Relaxed structures: Si0.875Sn0.125/Si0.9375Ge0.0625 on Si(001)

Each layer is strained to the substrate's lattice, and an alloy is one quasirandom cell.

A superlattice of the two layers (Ge2Si89Sn5), relaxed in r2SCAN:
96
Lattice="7.682 0 0 0 7.682 0 0 0 33.3649" pbc="T T T"
Si 3.865 3.838 0.735
Si 7.664 3.875 0.7
Si 7.677 7.636 0.727
Si 3.854 7.675 0.76
Si 1.907 3.87 2.033
Si 5.783 3.856 2.122
Si 1.908 7.64 2.096
Si 5.784 7.653 2.13
Si 1.806 1.945 3.332
Si 5.884 1.915 3.448
Si 1.938 5.719 3.485
Si 5.754 5.752 3.544
Si 0.064 1.941 4.864
Sn 3.789 1.938 4.871
Si 0.033 5.731 4.857
Si 3.816 5.719 4.929
Si 0.147 7.664 6.168
Si 0.039 3.853 6.283
Si 3.686 7.571 6.325
Si 3.825 3.922 6.441
Sn 5.803 0.063 7.655
Si 5.816 3.798 7.67
Si 1.885 3.878 7.778
Si 1.865 7.634 7.767
Si 1.81 1.917 9.077
Si 5.894 2.049 9.175
Si 1.891 5.758 9.228
Sn 5.757 5.663 9.355
Sn 3.824 1.946 10.624
Si 0.039 1.953 10.622
Si 0.141 5.754 10.748
Si 3.677 5.749 10.771
Si 0.027 0.015 12.025
Si 0.058 3.847 12.068
Si 3.784 3.927 12.21
Si 3.81 7.607 12.167
Si 5.803 3.887 13.436
Si 5.803 7.646 13.43
Si 1.873 0 13.493
Si 1.874 3.852 13.549
Si 5.873 1.923 14.732
Si 1.801 1.912 14.831
Si 1.886 5.779 14.908
Si 5.792 5.768 14.875
Si 3.847 5.772 16.245
Sn 3.865 1.917 16.265
Si 7.652 1.918 16.255
Si 7.671 5.771 16.29
Si 7.667 3.841 17.638
Si 7.665 0.006 17.652
Si 3.849 3.968 17.729
Si 3.85 7.561 17.744
Si 1.899 3.863 19.028
Si 1.898 7.663 19.043
Si 5.778 3.869 19.057
Si 5.778 7.658 19.068
Si 1.925 1.929 20.38
Si 5.753 1.925 20.398
Si 1.886 5.756 20.425
Si 5.791 5.761 20.453
Si 0.005 1.927 21.751
Si 3.833 1.927 21.767
Si 0.007 5.757 21.824
Si 3.831 5.757 21.769
Si 0.025 0.02 23.132
Si 3.814 0.001 23.124
Si 3.838 3.841 23.147
Si 0.002 3.822 23.155
Si 1.919 0.009 24.516
Ge 5.762 0.008 24.516
Si 1.919 3.831 24.517
Si 5.762 3.831 24.517
Si 1.923 1.921 25.893
Si 5.759 1.945 25.916
Si 5.786 5.736 25.889
Si 1.896 5.76 25.866
Si 0.007 1.924 27.265
Si 3.835 1.924 27.266
Si 0.007 5.754 27.265
Ge 3.836 5.755 27.266
Si 0.005 0 28.626
Si 3.838 0.027 28.643
Si 0.009 3.837 28.64
Si 3.834 3.81 28.657
Si 1.921 0.005 30.006
Si 5.763 0.007 29.988
Si 1.921 3.829 30.021
Si 5.764 3.828 30.001
Si 5.75 5.765 31.337
Si 1.916 1.912 31.394
Si 5.771 1.91 31.375
Si 1.934 5.762 31.364
Si 3.853 1.909 32.745
Si 3.856 5.764 32.739
Si 7.67 5.764 32.682
Si 7.676 1.909 32.761
